Relaxed structures from a DFT study of a regular Si-O bond near the interface of SiO2 on the polar faces of 4H-SiC

They can include metastable forms and reference structures, such as a clean host or a free molecule. Learned potentials proposed many of the starting structures, and made any amorphous part.

A reaction's end (C91H10O63Si120), relaxed in r2SCAN:
284
Lattice="11.0972 0 0 -0.4268 11.089 0 -0.8096 0.6209 25.9901" pbc="T T T"
C 4.062 4.63 0.498
C 4.93 1.63 0.638
C 3.171 7.62 0.619
C 7.962 1.035 0.725
C 1.886 2.376 0.749
C 0.973 5.296 0.719
C 6.159 6.858 0.691
C 8.276 9.021 0.692
C 2.318 10.554 0.749
C 10.852 0.104 0.754
C 10.015 3.045 0.775
C 7.034 3.884 0.767
C 9.184 6.06 0.807
C 0.183 8.283 0.793
C 5.304 9.811 0.773
Si 3.626 2.893 1.226
Si 2.755 5.848 1.162
Si 6.596 2.169 1.336
Si 5.74 5.124 1.285
Si 7.854 7.315 1.343
Si 4.878 8.08 1.323
Si 1.896 8.812 1.333
Si 7.034 10.315 1.26
Si 1.46 0.655 1.369
Si 0.607 3.573 1.373
Si 8.738 4.311 1.381
Si -0.224 6.579 1.426
Si 9.983 9.492 1.367
Si 4.034 11.037 1.352
Si 9.634 1.358 1.484
C 2.752 5.837 3.117
C 6.595 2.144 3.224
C 3.621 2.892 3.154
C 5.73 5.105 3.186
C 7.877 7.313 3.225
C 4.88 8.066 3.207
C 1.906 8.799 3.222
C 10.001 9.514 3.249
C 7.035 10.306 3.181
C 4.036 11.03 3.231
C 1.47 0.662 3.25
C 9.603 1.381 3.319
C 0.621 3.602 3.252
C 8.737 4.349 3.253
C -0.22 6.565 3.279
Si 3.186 1.172 3.848
Si 5.312 3.38 3.833
Si 2.342 4.12 3.812
Si 7.44 5.588 3.845
Si 4.45 6.335 3.815
Si 1.499 7.066 3.842
Si 6.593 8.565 3.828
Si 6.172 0.423 3.851
Si 0.212 1.889 3.91
Si 8.3 2.625 3.88
Si 10.447 4.837 3.881
Si 9.583 7.798 3.879
Si 3.608 9.301 3.856
Si 0.62 10.02 3.871
Si 8.727 10.744 3.889
C 6.172 0.411 5.745
C 5.316 3.375 5.735
C 2.346 4.119 5.725
C 7.444 5.59 5.737
C 4.457 6.338 5.72
C 1.496 7.067 5.738
C 6.592 8.559 5.728
C 3.187 1.166 5.752
C 0.203 1.89 5.785
C 8.299 2.625 5.761
C 10.446 4.843 5.76
C 9.587 7.801 5.761
C 3.61 9.298 5.751
C 0.624 10.023 5.766
C 8.726 10.748 5.77
Si 1.484 0.662 6.396
Si 9.581 1.389 6.379
Si 6.588 2.131 6.371
Si 3.616 2.887 6.379
Si 0.643 3.622 6.373
Si 8.73 4.354 6.364
Si 5.732 5.106 6.353
Si 2.766 5.838 6.375
Si -0.213 6.572 6.363
Si 7.867 7.322 6.356
Si 4.887 8.061 6.365
Si 1.911 8.792 6.383
Si 10.012 9.526 6.391
Si 7.017 10.272 6.389
Si 4.04 11.02 6.384
C 8.735 4.353 8.239
C 5.729 5.108 8.237
C -0.208 6.576 8.238
C 7.865 7.329 8.232
C 1.484 0.665 8.287
C 9.58 1.386 8.252
C 6.584 2.122 8.256
C 3.617 2.881 8.28
C 0.648 3.622 8.251
C 2.764 5.837 8.273
C 4.89 8.06 8.262
C 1.911 8.793 8.274
C 10.013 9.531 8.275
C 7.016 10.275 8.282
C 4.038 11.015 8.283
Si 10.043 3.102 8.845
Si 6.996 3.856 8.831
Si 9.166 6.109 8.819
Si 7.878 0.912 8.912
Si 4.885 1.646 8.937
Si 1.914 2.396 8.921
Si 4.038 4.604 8.914
Si 1.058 5.341 8.904
Si 6.167 6.828 8.887
Si 3.192 7.561 8.914
Si 0.2 8.296 8.893
Si 8.298 9.043 8.901
Si 5.311 9.779 8.924
Si 2.336 10.518 8.915
Si -0.66 11.262 8.903
C 10.054 3.091 10.707
C 6.989 3.85 10.679
C 9.167 6.114 10.666
C 7.881 0.917 10.824
C 1.912 2.405 10.827
C 4.043 4.604 10.823
C 1.058 5.337 10.812
C 6.17 6.827 10.787
C 3.196 7.562 10.822
C 0.193 8.29 10.78
C 8.296 9.044 10.797
C 5.312 9.778 10.834
C 2.332 10.519 10.806
C -0.663 11.271 10.795
C 4.883 1.643 10.868
Si 8.736 4.352 11.099
Si 1.477 0.671 11.412
Si 6.61 2.167 11.438
Si 5.776 5.09 11.393
Si -0.252 6.554 11.387
Si 7.89 7.294 11.385
Si 1.894 8.792 11.414
Si 10.016 9.54 11.391
Si 9.591 1.421 11.451
Si 3.605 2.895 11.502
Si 0.608 3.617 11.453
Si 2.768 5.837 11.456
Si 4.904 8.053 11.476
Si 7.021 10.277 11.453
Si 4.026 10.99 11.494
C 8.744 4.337 12.824
C 1.481 0.674 13.27
C 5.82 5.081 13.276
C -0.276 6.522 13.282
C 7.92 7.263 13.279
C 1.865 8.785 13.281
C 10.018 9.556 13.257
C 9.588 1.449 13.432
C 6.627 2.191 13.352
C 0.569 3.621 13.407
C 2.787 5.85 13.363
C 4.924 8.044 13.428
C 7.02 10.28 13.357
C 4.025 10.971 13.431
C 3.588 2.914 13.468
Si 10.201 4.789 13.849
Si 7.644 5.435 13.802
Si 9.621 7.807 13.839
Si 8.36 2.878 13.877
Si 4.554 6.289 13.937
Si 1.42 7.06 13.899
Si 0.615 10.041 13.886
Si 8.737 10.774 13.934
Si 6.179 0.464 13.97
Si 3.166 1.14 13.974
Si 0.229 1.873 13.995
Si 5.355 3.411 13.963
Si 2.25 4.188 14.046
Si 6.69 8.509 13.973
Si 3.531 9.187 14.054
C 8.725 4.403 15.15
H 1.239 7.092 15.344
O 9.641 7.944 15.474
O 0.642 10.222 15.533
O 6.111 0.702 15.577
O 2.959 1.009 15.608
O 5.518 3.625 15.596
O 4.775 6.152 15.573
O 7.113 8.466 15.596
O 3.095 8.829 15.626
O 8.76 10.51 15.566
O 0.435 1.673 15.659
O 1.992 4.465 15.665
H 5.033 9.913 15.661
H 5.334 9.264 15.811
Si 8.581 8.989 16.132
Si 1.522 0.544 16.228
H 8.705 4.442 16.236
Si 5.174 4.897 16.535
H 10.414 1.813 17.105
Si 2.383 5.095 17.115
Si 2.995 8.225 17.132
Si 6.232 0.881 17.164
O 2.422 6.709 17.163
O 7.462 1.894 17.378
O 3.868 4.533 17.422
O 6.26 5.264 17.672
O 4.494 8.276 17.741
O 8.833 8.978 17.702
O 4.886 1.563 17.768
O 6.056 10.501 17.835
O 1.22 11.498 17.829
O 10.037 1.585 17.967
O 2.013 9.071 18.104
O 1.47 4.538 18.328
Si 8.641 2.217 18.429
O 8.764 3.835 18.579
Si 5.559 9.142 18.588
O 8.952 6.542 18.755
O 6.768 8.132 18.95
Si 8.384 8.051 18.942
Si 1.45 10.329 18.957
Si 4.529 2.265 19.189
O 2.953 2.591 19.329
Si 5.862 5.083 19.275
O 5.425 3.549 19.511
Si 8.698 5.139 19.537
Si 1.843 3.702 19.678
H 4.828 6.021 19.704
O 0.035 10.063 19.678
O 8.19 1.484 19.801
O 4.866 9.593 19.96
O 0.477 3.028 20.234
O 7.208 5.284 20.155
O 2.501 10.668 20.168
O 4.957 1.184 20.304
O 8.97 8.689 20.294
O 9.781 4.938 20.714
Si 4.052 10.781 20.669
Si 10.063 9.743 20.846
O 2.409 4.67 20.881
Si 8.665 1.212 21.315
Si -0.545 3.654 21.341
O 9.273 11.052 21.375
O 9.478 2.542 21.773
O 1.047 6.726 21.755
O -0.258 9.038 22.081
O 7.335 0.953 22.22
Si 1.647 5.277 22.184
O 4.515 10.669 22.22
O 0.406 4.254 22.531
Si 0.182 7.655 22.76
Si 5.613 11.525 23.07
O 9.958 6.805 23.203
O 2.541 5.543 23.506
O 5.21 1.567 23.838
O 1.131 7.933 24.049
O 8.838 4.458 24.093
O 4.086 3.699 24.21
O 9.776 2.028 24.317
O 5.089 5.981 24.309
O 3.935 8.171 24.261
O 6.678 8.242 24.27
O 2.399 10.116 24.329
O 8.706 10.373 24.326
O 6.156 10.647 24.3
O 0 11.221 24.327
O 2.61 1.582 24.361
Si 9.591 5.877 24.467
Si 3.68 5.179 24.603
Si 4.062 2.205 24.747
Si 5.323 7.507 24.814
Si 2.443 8.559 24.761
Si 7.314 9.667 24.829
Si 1.499 11.312 24.897
Si 9.635 11.618 24.881
Si 8.803 3.118 25.038
O 7.45 2.136 25.315
O -0.09 5.665 25.278
O 8.547 6.759 25.349
H 0.996 3.008 25.644
H 6.257 4.493 25.663
H -0.645 8.857 25.688
H 4.462 10.443 25.671

A reaction's end (C91H10O63Si120), relaxed in r2SCAN:
284
Lattice="11.0972 0 0 -0.4268 11.089 0 -0.8096 0.6209 25.9901" pbc="T T T"
C 4.061 4.633 0.497
C 4.931 1.63 0.635
C 3.175 7.622 0.63
C 7.958 1.038 0.725
C 1.883 2.378 0.745
C 0.97 5.297 0.718
C 6.159 6.86 0.695
C 8.275 9.023 0.695
C 2.316 10.555 0.745
C 10.848 0.108 0.753
C 10.01 3.049 0.775
C 7.03 3.886 0.769
C 9.181 6.062 0.806
C 0.181 8.285 0.792
C 5.301 9.811 0.772
Si 3.623 2.894 1.22
Si 2.752 5.849 1.162
Si 6.593 2.171 1.339
Si 5.736 5.126 1.287
Si 7.852 7.317 1.346
Si 4.878 8.082 1.329
Si 1.893 8.814 1.333
Si 7.03 10.318 1.259
Si 4.031 11.038 1.349
Si 1.456 0.657 1.365
Si 0.602 3.575 1.372
Si 8.734 4.313 1.381
Si -0.228 6.581 1.425
Si 9.981 9.495 1.368
Si 9.629 1.361 1.483
C 3.612 2.893 3.15
C 2.742 5.837 3.116
C 1.46 0.663 3.246
C 6.586 2.146 3.226
C 5.721 5.106 3.186
C 7.869 7.314 3.227
C 4.872 8.067 3.21
C 1.896 8.801 3.222
C 9.992 9.516 3.248
C 7.026 10.307 3.18
C 4.027 11.031 3.229
C 9.593 1.383 3.319
C 0.61 3.603 3.251
C 8.728 4.351 3.254
C -0.23 6.566 3.278
Si 6.162 0.423 3.85
Si 3.175 1.173 3.844
Si 5.3 3.381 3.832
Si 2.331 4.119 3.81
Si 7.43 5.589 3.847
Si 4.44 6.335 3.814
Si 1.487 7.067 3.841
Si 6.584 8.566 3.828
Si 0.201 1.89 3.909
Si 8.29 2.627 3.881
Si 10.437 4.838 3.883
Si 9.574 7.799 3.88
Si 3.598 9.302 3.854
Si 0.61 10.022 3.869
Si 8.717 10.746 3.888
C 6.156 0.411 5.743
C 3.169 1.167 5.747
C 5.298 3.375 5.733
C 2.328 4.117 5.722
C 7.43 5.59 5.739
C 4.44 6.336 5.717
C 1.478 7.067 5.738
C 6.578 8.56 5.728
C 3.593 9.298 5.748
C 0.187 1.891 5.784
C 8.284 2.627 5.762
C 10.43 4.843 5.762
C 9.572 7.802 5.762
C 0.606 10.026 5.763
C 8.711 10.75 5.769
Si 1.466 0.663 6.395
Si 9.566 1.391 6.38
Si 6.571 2.132 6.369
Si 3.597 2.886 6.377
Si 0.624 3.621 6.375
Si 8.715 4.356 6.37
Si 5.715 5.105 6.352
Si 2.747 5.835 6.369
Si -0.232 6.572 6.367
Si 7.852 7.322 6.356
Si 4.87 8.06 6.36
Si 1.891 8.794 6.377
Si 9.996 9.527 6.392
Si 7.002 10.272 6.386
Si 4.021 11.021 6.378
C 8.715 4.354 8.25
C 5.709 5.107 8.236
C -0.234 6.576 8.246
C 7.846 7.328 8.232
C 1.459 0.665 8.287
C 9.56 1.388 8.253
C 6.563 2.124 8.251
C 3.594 2.88 8.276
C 0.623 3.619 8.256
C 2.738 5.831 8.263
C 4.866 8.057 8.255
C 1.883 8.795 8.264
C 9.991 9.532 8.278
C 6.997 10.276 8.278
C 4.013 11.018 8.273
Si 6.975 3.854 8.833
Si 9.14 6.111 8.835
Si 7.857 0.916 8.907
Si 4.863 1.648 8.93
Si 1.89 2.395 8.922
Si 10.018 3.099 8.859
Si 4.015 4.603 8.908
Si 1.032 5.337 8.904
Si 6.15 6.827 8.882
Si 3.157 7.557 8.893
Si 0.176 8.297 8.898
Si 8.276 9.04 8.901
Si 5.286 9.781 8.905
Si 2.311 10.518 8.909
Si -0.685 11.262 8.909
C 10.024 3.083 10.728
C 6.964 3.846 10.683
C 9.132 6.119 10.691
C 7.855 0.924 10.813
C 1.885 2.402 10.832
C 4.017 4.604 10.815
C 1.026 5.329 10.812
C 6.148 6.827 10.78
C 3.145 7.555 10.783
C 0.164 8.291 10.789
C 8.27 9.043 10.799
C 5.28 9.779 10.802
C 2.301 10.518 10.8
C -0.692 11.269 10.805
C 4.857 1.647 10.86
Si 8.706 4.35 11.119
Si 1.448 0.669 11.417
Si 6.584 2.164 11.442
Si 5.751 5.09 11.384
Si 2.736 5.834 11.441
Si -0.278 6.551 11.395
Si 7.856 7.308 11.423
Si 4.846 8.045 11.406
Si 1.866 8.791 11.414
Si 9.986 9.54 11.403
Si 6.99 10.285 11.417
Si 9.556 1.406 11.476
Si 3.579 2.896 11.497
Si 0.579 3.611 11.465
Si 4 10.993 11.469
C 8.708 4.337 12.844
C 1.451 0.669 13.277
C 5.795 5.079 13.262
C 2.755 5.841 13.346
C -0.301 6.514 13.285
C 4.822 8.026 13.286
C 1.841 8.788 13.296
C 9.989 9.55 13.273
C 6.976 10.295 13.287
C 6.594 2.181 13.369
C 0.536 3.609 13.426
C 7.868 7.301 13.374
C 3.997 10.975 13.396
C 9.542 1.407 13.498
C 3.56 2.914 13.466
Si 7.611 5.443 13.835
Si 6.144 0.441 13.95
Si 8.328 2.87 13.904
Si 10.17 4.785 13.863
Si 4.523 6.293 13.89
Si 1.402 7.055 13.897
Si 9.616 7.809 13.872
Si 6.508 8.567 13.887
Si 0.589 10.038 13.897
Si 3.142 1.138 13.966
Si 0.195 1.855 14.017
Si 5.327 3.413 13.952
Si 2.222 4.187 14.048
Si 3.528 9.203 14.001
Si 8.665 10.688 13.98
C 8.691 4.401 15.169
H 1.285 7.109 15.348
H 6.198 8.831 15.291
O 4.808 6.184 15.53
O 9.882 7.931 15.487
O 0.645 10.213 15.548
O 6.072 0.494 15.571
O 2.954 1.011 15.602
O 5.511 3.628 15.584
O 3.364 8.935 15.633
O 8.56 10.217 15.584
O 0.429 1.657 15.681
O 1.993 4.504 15.668
Si 1.53 0.537 16.24
H 8.672 4.45 16.254
Si 8.812 8.786 16.348
O 7.644 7.641 16.401
Si 5.197 4.924 16.5
H 6.746 7.741 16.717
Si 6.251 0.814 17.128
H 10.434 1.817 17.109
Si 2.425 5.155 17.098
O 2.534 6.773 17.119
Si 3.181 8.265 17.113
O 7.468 1.858 17.317
O 3.898 4.565 17.393
O 6.282 5.308 17.632
O 4.907 1.491 17.75
O 4.69 8.232 17.739
O 6.151 10.475 17.838
O 1.233 11.484 17.841
O 9.232 9.022 17.881
O 10.03 1.561 17.951
O 2.218 9.129 18.092
O 1.526 4.617 18.332
Si 8.629 2.192 18.397
O 8.754 3.811 18.555
Si 5.683 9.15 18.639
O 9.047 6.516 18.776
Si 8.574 8.05 19.014
O 6.955 8.234 19.022
Si 1.538 10.324 18.961
Si 4.578 2.251 19.149
Si 5.9 5.078 19.232
O 3.012 2.626 19.287
O 5.503 3.527 19.414
Si 8.73 5.113 19.523
Si 1.902 3.734 19.655
H 4.852 5.989 19.686
O 0.154 9.992 19.715
O 8.189 1.464 19.78
O 4.912 9.599 19.964
O 7.235 5.292 20.121
O 0.54 3.037 20.192
O 2.564 10.705 20.176
O 5.014 1.205 20.297
O 9.134 8.57 20.425
O 9.797 4.886 20.707
Si 4.112 10.803 20.671
O 2.454 4.684 20.878
Si -0.923 9.714 20.89
Si 8.707 1.178 21.281
Si -0.493 3.619 21.314
O 9.315 11.017 21.317
O 9.552 2.486 21.739
O 1.057 6.72 21.762
O 7.39 0.935 22.216
Si 1.671 5.272 22.177
O -0.152 9.083 22.168
O 4.565 10.681 22.219
O 0.445 4.227 22.509
Si 0.214 7.648 22.789
Si 5.656 11.54 23.072
O 9.97 6.814 23.206
O 2.556 5.537 23.503
O 5.239 1.587 23.82
O 8.833 4.463 24.088
O 1.156 7.874 24.09
O 4.1 3.7 24.215
O 2.638 1.568 24.349
O 9.762 2.033 24.313
O 5.096 5.987 24.312
O 3.944 8.18 24.27
O 6.68 8.251 24.271
O 2.376 10.099 24.32
O 8.718 10.371 24.326
O 6.175 10.665 24.314
O 0.002 11.251 24.323
Si 9.588 5.881 24.464
Si 3.689 5.18 24.605
Si 4.083 2.203 24.74
Si 5.33 7.512 24.819
Si 2.451 8.552 24.776
Si 7.324 9.669 24.833
Si 1.502 11.312 24.892
Si 9.634 11.627 24.88
Si 8.795 3.125 25.037
O 7.442 2.144 25.317
O -0.1 5.653 25.28
O 8.543 6.762 25.347
H 0.99 3.011 25.64
H 6.252 4.495 25.665
H -0.65 8.86 25.687
H 4.459 10.439 25.669

A reaction's end (C91H10O63Si120), relaxed in r2SCAN:
284
Lattice="11.0972 0 0 -0.4268 11.089 0 -0.8096 0.6209 25.9901" pbc="T T T"
C 4.063 4.634 0.496
C 4.933 1.633 0.638
C 3.172 7.624 0.618
C 7.963 1.04 0.726
C 0.974 5.301 0.719
C 6.16 6.862 0.691
C 8.278 9.026 0.693
C 2.319 10.559 0.749
C 10.853 0.11 0.755
C 1.887 2.381 0.75
C 10.015 3.051 0.777
C 7.035 3.889 0.768
C 9.185 6.066 0.807
C 0.185 8.288 0.793
C 5.305 9.815 0.774
Si 3.627 2.897 1.225
Si 2.756 5.852 1.161
Si 6.598 2.174 1.338
Si 5.74 5.129 1.285
Si 7.855 7.32 1.343
Si 4.879 8.084 1.324
Si 1.897 8.817 1.333
Si 7.035 10.32 1.261
Si 1.461 0.66 1.37
Si 0.608 3.578 1.374
Si 8.739 4.317 1.381
Si -0.223 6.584 1.427
Si 9.985 9.498 1.368
Si 4.035 11.042 1.353
Si 9.635 1.364 1.485
C 2.753 5.843 3.117
C 6.597 2.15 3.226
C 3.623 2.898 3.154
C 5.731 5.111 3.187
C 7.878 7.318 3.226
C 4.88 8.071 3.208
C 1.908 8.804 3.223
C 7.036 10.311 3.182
C 4.037 11.035 3.233
C 1.471 0.668 3.251
C 9.604 1.387 3.321
C 0.621 3.609 3.253
C 8.738 4.356 3.254
C -0.219 6.571 3.28
C 10.002 9.52 3.25
Si 3.187 1.178 3.848
Si 5.312 3.386 3.834
Si 2.343 4.125 3.813
Si 7.44 5.594 3.847
Si 4.451 6.34 3.816
Si 1.5 7.071 3.843
Si 6.594 8.57 3.829
Si 6.174 0.428 3.852
Si 0.213 1.895 3.911
Si 8.301 2.632 3.881
Si 10.448 4.843 3.883
Si 9.584 7.803 3.881
Si 3.609 9.306 3.857
Si 0.622 10.025 3.872
Si 8.729 10.75 3.889
C 6.173 0.417 5.746
C 5.316 3.381 5.736
C 2.347 4.126 5.726
C 7.445 5.596 5.739
C 4.457 6.343 5.722
C 1.497 7.073 5.741
C 6.593 8.566 5.73
C 3.188 1.173 5.752
C 0.204 1.897 5.786
C 8.3 2.632 5.763
C 10.446 4.85 5.763
C 9.588 7.807 5.764
C 3.611 9.304 5.753
C 0.625 10.029 5.767
C 8.727 10.755 5.771
Si 1.486 0.669 6.397
Si 9.582 1.396 6.379
Si 6.589 2.139 6.372
Si 3.617 2.894 6.38
Si 0.644 3.629 6.375
Si 8.731 4.362 6.367
Si 5.733 5.112 6.356
Si 2.766 5.844 6.377
Si -0.213 6.579 6.367
Si 7.867 7.328 6.359
Si 4.888 8.067 6.367
Si 1.911 8.798 6.385
Si 10.014 9.532 6.393
Si 7.018 10.278 6.39
Si 4.041 11.027 6.385
C 8.734 4.361 8.245
C 5.73 5.115 8.242
C -0.209 6.584 8.244
C 7.865 7.335 8.236
C 1.484 0.672 8.286
C 9.581 1.394 8.252
C 6.585 2.13 8.255
C 3.618 2.889 8.281
C 0.649 3.631 8.254
C 2.764 5.844 8.277
C 4.891 8.066 8.264
C 1.912 8.799 8.277
C 10.015 9.537 8.278
C 7.018 10.282 8.283
C 4.039 11.023 8.283
Si 10.043 3.11 8.846
Si 6.996 3.861 8.837
Si 9.166 6.119 8.828
Si 7.878 0.921 8.911
Si 4.886 1.654 8.937
Si 1.915 2.404 8.921
Si 4.038 4.611 8.918
Si 1.057 5.35 8.91
Si 6.169 6.834 8.891
Si 3.193 7.568 8.917
Si 0.202 8.303 8.9
Si 8.3 9.048 8.903
Si 5.313 9.786 8.922
Si 2.336 10.525 8.914
Si -0.659 11.269 8.903
C 10.055 3.1 10.706
C 6.987 3.853 10.689
C 9.166 6.126 10.678
C 7.883 0.928 10.82
C 1.913 2.412 10.827
C 4.043 4.613 10.828
C 1.056 5.347 10.822
C 6.171 6.833 10.792
C 3.198 7.571 10.825
C 0.198 8.299 10.792
C 8.299 9.049 10.8
C 5.314 9.786 10.829
C 2.332 10.527 10.804
C -0.662 11.279 10.793
C 4.884 1.653 10.868
Si 8.736 4.359 11.102
Si 1.477 0.678 11.41
Si 9.593 1.43 11.446
Si 5.776 5.096 11.4
Si -0.254 6.565 11.404
Si 7.886 7.303 11.401
Si 1.9 8.802 11.423
Si 10.018 9.549 11.396
Si 7.025 10.287 11.442
Si 6.61 2.167 11.451
Si 3.604 2.904 11.503
Si 0.608 3.624 11.454
Si 2.769 5.847 11.463
Si 4.906 8.062 11.474
Si 4.026 11 11.484
C 8.743 4.343 12.825
C 1.482 0.68 13.268
C 5.821 5.081 13.285
C -0.283 6.538 13.31
C 7.905 7.275 13.307
C 1.88 8.799 13.298
C 10.02 9.569 13.263
C 7.026 10.293 13.328
C 9.593 1.457 13.419
C 6.624 2.179 13.384
C 0.569 3.626 13.403
C 2.788 5.862 13.372
C 4.924 8.056 13.424
C 4.024 10.982 13.41
C 3.585 2.923 13.468
Si 7.644 5.432 13.811
Si 8.365 2.874 13.874
Si 10.202 4.788 13.853
Si 4.561 6.297 13.948
Si 1.424 7.077 13.907
Si 9.603 7.83 13.856
Si 0.621 10.05 13.89
Si 8.737 10.791 13.93
Si 6.172 0.435 13.975
Si 3.166 1.149 13.97
Si 0.231 1.877 13.992
Si 5.352 3.41 13.97
Si 2.244 4.198 14.047
Si 6.668 8.547 13.973
Si 3.557 9.217 14.043
C 8.737 4.365 15.145
H 1.262 7.156 15.354
O 9.564 8.009 15.483
O 0.673 10.217 15.537
O 6.056 0.461 15.594
O 2.958 1.031 15.603
O 5.508 3.604 15.606
O 4.79 6.138 15.583
O 6.99 8.655 15.599
O 8.756 10.566 15.57
O 0.43 1.665 15.655
O 1.954 4.485 15.66
O 3.315 8.933 15.659
Si 8.499 9.057 16.142
Si 1.53 0.549 16.228
H 8.716 4.381 16.231
Si 5.148 4.871 16.549
H 8.172 6.44 16.453
H 7.464 6.584 16.594
H 10.381 1.781 17.079
Si 2.362 5.115 17.106
O 2.438 6.731 17.112
Si 3.064 8.234 17.118
Si 6.205 0.777 17.159
O 7.436 1.808 17.338
O 3.829 4.512 17.408
O 6.204 5.213 17.715
O 8.762 8.979 17.712
O 4.873 1.499 17.756
O 4.529 8.18 17.785
O 1.221 11.499 17.829
O 10.011 1.575 17.949
O 6.044 10.431 17.883
O 2.068 9.091 18.067
O 1.461 4.568 18.335
Si 8.599 2.182 18.398
O 8.704 3.804 18.553
Si 5.56 9.074 18.635
O 8.962 6.513 18.788
Si 1.462 10.315 18.941
Si 8.382 8.02 18.956
O 6.768 8.073 19.022
Si 4.516 2.211 19.174
O 2.945 2.576 19.298
Si 5.834 5.027 19.316
O 5.419 3.485 19.517
Si 8.677 5.098 19.535
O 0.041 10.021 19.641
Si 1.844 3.692 19.663
O 8.168 1.461 19.784
H 4.796 5.948 19.77
O 4.836 9.529 19.992
O 0.485 3.004 20.217
O 7.194 5.24 20.171
O 2.485 10.64 20.178
O 4.941 1.135 20.292
O 8.995 8.655 20.296
O 9.77 4.884 20.697
Si 4.038 10.739 20.68
Si 10.081 9.72 20.827
O 2.412 4.645 20.878
Si 8.661 1.18 21.292
Si -0.542 3.615 21.328
O 9.277 11.027 21.339
O 9.486 2.499 21.761
O 1.047 6.702 21.75
O -0.231 9.033 22.068
O 7.334 0.921 22.204
Si 1.644 5.252 22.179
O 4.506 10.651 22.231
O 0.404 4.226 22.518
Si 0.193 7.646 22.752
Si 5.611 11.513 23.066
O 9.963 6.807 23.2
O 2.536 5.519 23.503
O 5.213 1.565 23.826
O 1.143 7.923 24.04
O 8.836 4.464 24.094
O 4.108 3.701 24.216
O 9.774 2.036 24.318
O 5.085 5.989 24.305
O 3.938 8.181 24.261
O 6.681 8.246 24.271
O 2.393 10.119 24.328
O 8.707 10.38 24.325
O 6.157 10.65 24.306
O 0 11.232 24.326
O 2.616 1.587 24.361
Si 9.592 5.882 24.466
Si 3.682 5.178 24.601
Si 4.071 2.205 24.744
Si 5.324 7.513 24.813
Si 2.444 8.563 24.759
Si 7.317 9.671 24.83
Si 1.5 11.319 24.897
Si 9.635 11.626 24.881
Si 8.802 3.125 25.039
O 7.448 2.143 25.316
O -0.09 5.668 25.278
O 8.55 6.767 25.348
H 0.996 3.013 25.645
H 6.257 4.498 25.664
H -0.644 8.862 25.688
H 4.463 10.447 25.672
